Relaxed structures: Rh(111) on YVO4(100) (zircon structure)

The metal film is strained to fit the substrate, and the learned potential PET-MAD placed it. DFT then relaxed the substrate's upper half and the film's two nearest planes, with the rest of the film rigid.

The interface (48 O, 56 Rh, 12 V and 12 Y atoms), relaxed in r2SCAN+rVV10:
128
Lattice="0 7.1046 0 -12.5436 0 0 0 0 29.1209" pbc="T T F"
O -8.239 0.005 5.5
O -1.967 0.005 5.5
O -9.009 3.553 5.5
O -2.737 3.553 5.5
O -10.537 1.301 6.636
O -4.265 1.301 6.636
O -6.709 2.253 6.631
O -0.437 2.253 6.631
O -6.71 4.854 6.63
O -0.438 4.854 6.63
O -10.536 5.805 6.63
O -4.264 5.805 6.63
V -9.393 0.001 6.69
V -3.121 0.001 6.69
V -7.854 3.554 6.689
V -1.582 3.554 6.689
Y -6.311 0.001 6.82
Y -0.039 0.001 6.82
Y -10.937 3.552 6.821
Y -4.665 3.552 6.821
O -8.91 3.553 8.068
O -2.638 3.553 8.068
O -8.335 7.101 8.069
O -2.063 7.101 8.069
O -11.447 3.552 9.008
O -5.176 3.552 9.008
O -12.072 7.104 9.008
O -5.8 7.104 9.008
V -10.976 0 10.316
Y -7.84 0 10.316
V -4.704 0 10.316
Y -1.568 0 10.316
O -9.886 1.311 10.316
O -3.614 1.311 10.316
O -7.362 2.241 10.316
O -1.09 2.241 10.316
Y -9.408 3.552 10.316
V -6.272 3.552 10.316
Y -3.136 3.552 10.316
V 0 3.552 10.316
O -7.362 4.863 10.316
O -1.09 4.863 10.316
O -9.886 5.794 10.316
O -3.614 5.794 10.316
O -5.79 0.015 11.635
O -11.457 3.538 11.634
O -5.195 3.567 11.643
O -12.056 7.09 11.641
O -2.676 3.521 12.548
O -8.927 3.59 12.533
O -8.322 7.065 12.534
O -2.033 0.038 12.56
V -9.412 0.016 13.847
O -10.558 1.293 13.81
O -6.697 2.26 13.821
V -1.557 3.576 13.838
O -0.429 4.866 13.771
O -4.279 5.802 13.779
Y -6.268 0.015 13.869
O -4.212 1.333 13.948
O -0.494 2.23 13.942
Y -10.987 3.537 13.865
V -7.846 3.534 13.853
Y -4.708 3.57 13.88
V -3.151 7.092 13.854
Y -0.002 7.096 13.876
O -6.788 4.882 13.994
O -10.47 5.775 13.993
O -8.246 0.167 15.088
O -9.023 3.375 15.084
O -2.677 3.692 15.128
O -2.029 6.986 15.151
Rh -8.234 0.484 17.085
Rh -10.963 1.008 17.089
Rh -1.045 1.528 17.117
Rh -3.805 2.019 17.116
Rh -6.422 2.536 17.096
Rh -9.14 3.061 17.076
Rh -11.829 3.549 17.102
Rh -1.991 4.04 17.07
Rh -4.691 4.565 17.116
Rh -7.305 5.069 17.115
Rh -10.075 5.582 17.113
Rh -0.147 6.073 17.116
Rh -2.852 6.613 17.064
Rh -5.543 7.097 17.105
Rh -9.723 0.007 19.243
Rh -7.949 2.03 19.221
Rh -10.61 2.545 19.235
Rh -0.785 3.049 19.243
Rh -8.828 4.576 19.244
Rh -1.671 5.568 19.235
Rh -4.312 6.103 19.232
Rh -12.412 0.514 19.258
Rh -2.556 1.021 19.255
Rh -5.247 1.528 19.259
Rh -3.463 3.554 19.256
Rh -6.143 4.066 19.259
Rh -11.516 5.078 19.262
Rh -7.038 6.606 19.251
Rh -1.364 0.017 21.381
Rh -4.052 0.525 21.381
Rh -6.74 1.032 21.381
Rh -9.428 1.54 21.381
Rh -12.116 2.047 21.381
Rh -2.26 2.555 21.381
Rh -4.948 3.062 21.381
Rh -7.636 3.57 21.381
Rh -10.324 4.077 21.381
Rh -0.468 4.584 21.381
Rh -3.156 5.092 21.381
Rh -5.844 5.599 21.381
Rh -8.532 6.107 21.381
Rh -11.22 6.614 21.381
Rh -5.545 0.017 23.568
Rh -8.233 0.525 23.568
Rh -10.921 1.032 23.568
Rh -1.066 1.54 23.568
Rh -3.754 2.047 23.568
Rh -6.441 2.555 23.568
Rh -9.129 3.062 23.568
Rh -11.817 3.569 23.568
Rh -1.962 4.077 23.568
Rh -4.65 4.584 23.568
Rh -7.337 5.092 23.568
Rh -10.025 5.599 23.568
Rh -0.17 6.107 23.568
Rh -2.858 6.614 23.568

The substrate's slab alone (48 O, 12 V and 12 Y atoms), relaxed in r2SCAN+rVV10:
72
Lattice="0 7.1046 0 -12.5436 0 0 0 0 29.1209" pbc="T T F"
O -8.239 0.005 5.5
O -1.967 0.005 5.5
O -9.009 3.553 5.5
O -2.737 3.553 5.5
O -10.537 1.301 6.636
O -4.265 1.301 6.636
O -6.709 2.253 6.631
O -0.437 2.253 6.631
O -6.71 4.854 6.63
O -0.438 4.854 6.63
O -10.536 5.805 6.63
O -4.264 5.805 6.63
V -9.393 0.001 6.69
V -3.121 0.001 6.69
V -7.854 3.554 6.689
V -1.582 3.554 6.689
Y -6.311 0.001 6.82
Y -0.039 0.001 6.82
Y -10.937 3.552 6.821
Y -4.665 3.552 6.821
O -8.91 3.553 8.068
O -2.638 3.553 8.068
O -8.335 7.101 8.069
O -2.063 7.101 8.069
O -11.447 3.552 9.008
O -5.176 3.552 9.008
O -12.072 7.104 9.008
O -5.8 7.104 9.008
V -10.976 0 10.317
Y -7.84 0 10.317
V -4.704 0 10.317
Y -1.568 0 10.317
O -9.886 1.311 10.317
O -3.614 1.311 10.317
O -7.362 2.241 10.317
O -1.09 2.241 10.317
Y -9.408 3.552 10.317
V -6.272 3.552 10.317
Y -3.136 3.552 10.317
V 0 3.552 10.317
O -7.362 4.863 10.317
O -1.09 4.863 10.317
O -9.886 5.794 10.317
O -3.614 5.794 10.317
O -12.075 0 11.624
O -5.803 0 11.624
O -11.446 3.552 11.625
O -5.174 3.552 11.625
O -8.909 3.554 12.564
O -2.637 3.554 12.564
O -8.339 7.101 12.563
O -2.067 7.101 12.563
Y -10.939 3.552 13.813
Y -4.667 3.552 13.813
Y -6.313 7.104 13.813
Y -0.041 7.104 13.813
V -9.395 -0.001 13.942
V -3.123 -0.001 13.942
V -7.856 3.553 13.945
V -1.584 3.553 13.945
O -10.539 1.3 13.994
O -4.267 1.3 13.994
O -6.712 2.252 14.004
O -0.441 2.252 14.004
O -6.714 4.854 14.004
O -0.442 4.854 14.004
O -10.539 5.805 14.001
O -4.267 5.805 14.001
O -8.241 0.002 15.132
O -1.969 0.002 15.132
O -9.015 3.551 15.131
O -2.743 3.551 15.131

The strained film alone (56 Rh atoms), relaxed in r2SCAN+rVV10:
56
Lattice="0 7.1046 0 -12.5436 0 0 0 0 29.1209" pbc="T T F"
Rh -3.809 0.021 17.321
Rh -6.497 0.528 17.321
Rh -9.185 1.035 17.321
Rh -11.873 1.543 17.321
Rh -2.017 2.05 17.321
Rh -4.705 2.558 17.321
Rh -7.393 3.065 17.321
Rh -10.081 3.573 17.321
Rh -0.225 4.08 17.321
Rh -2.913 4.588 17.321
Rh -5.601 5.095 17.321
Rh -8.289 5.603 17.321
Rh -10.976 6.11 17.321
Rh -1.121 6.618 17.321
Rh -7.986 0.029 19.462
Rh -10.674 0.537 19.462
Rh -0.818 1.044 19.462
Rh -3.506 1.552 19.462
Rh -6.194 2.059 19.462
Rh -8.882 2.567 19.462
Rh -11.57 3.074 19.462
Rh -1.714 3.582 19.462
Rh -4.402 4.089 19.462
Rh -7.09 4.597 19.462
Rh -9.778 5.104 19.462
Rh -12.466 5.612 19.462
Rh -2.61 6.119 19.462
Rh -5.298 6.627 19.462
Rh -12.168 0.043 21.591
Rh -2.312 0.55 21.591
Rh -5 1.058 21.591
Rh -7.688 1.565 21.591
Rh -10.376 2.073 21.591
Rh -0.52 2.58 21.591
Rh -3.208 3.088 21.591
Rh -5.896 3.595 21.591
Rh -8.584 4.103 21.591
Rh -11.272 4.61 21.591
Rh -1.416 5.118 21.591
Rh -4.104 5.625 21.591
Rh -6.792 6.133 21.591
Rh -9.48 6.64 21.591
Rh -3.805 0.043 23.778
Rh -6.493 0.55 23.778
Rh -9.181 1.058 23.778
Rh -11.869 1.565 23.778
Rh -2.013 2.073 23.778
Rh -4.701 2.58 23.778
Rh -7.389 3.088 23.778
Rh -10.077 3.595 23.778
Rh -0.221 4.103 23.778
Rh -2.909 4.61 23.778
Rh -5.597 5.118 23.778
Rh -8.285 5.625 23.778
Rh -10.973 6.133 23.778
Rh -1.117 6.64 23.778
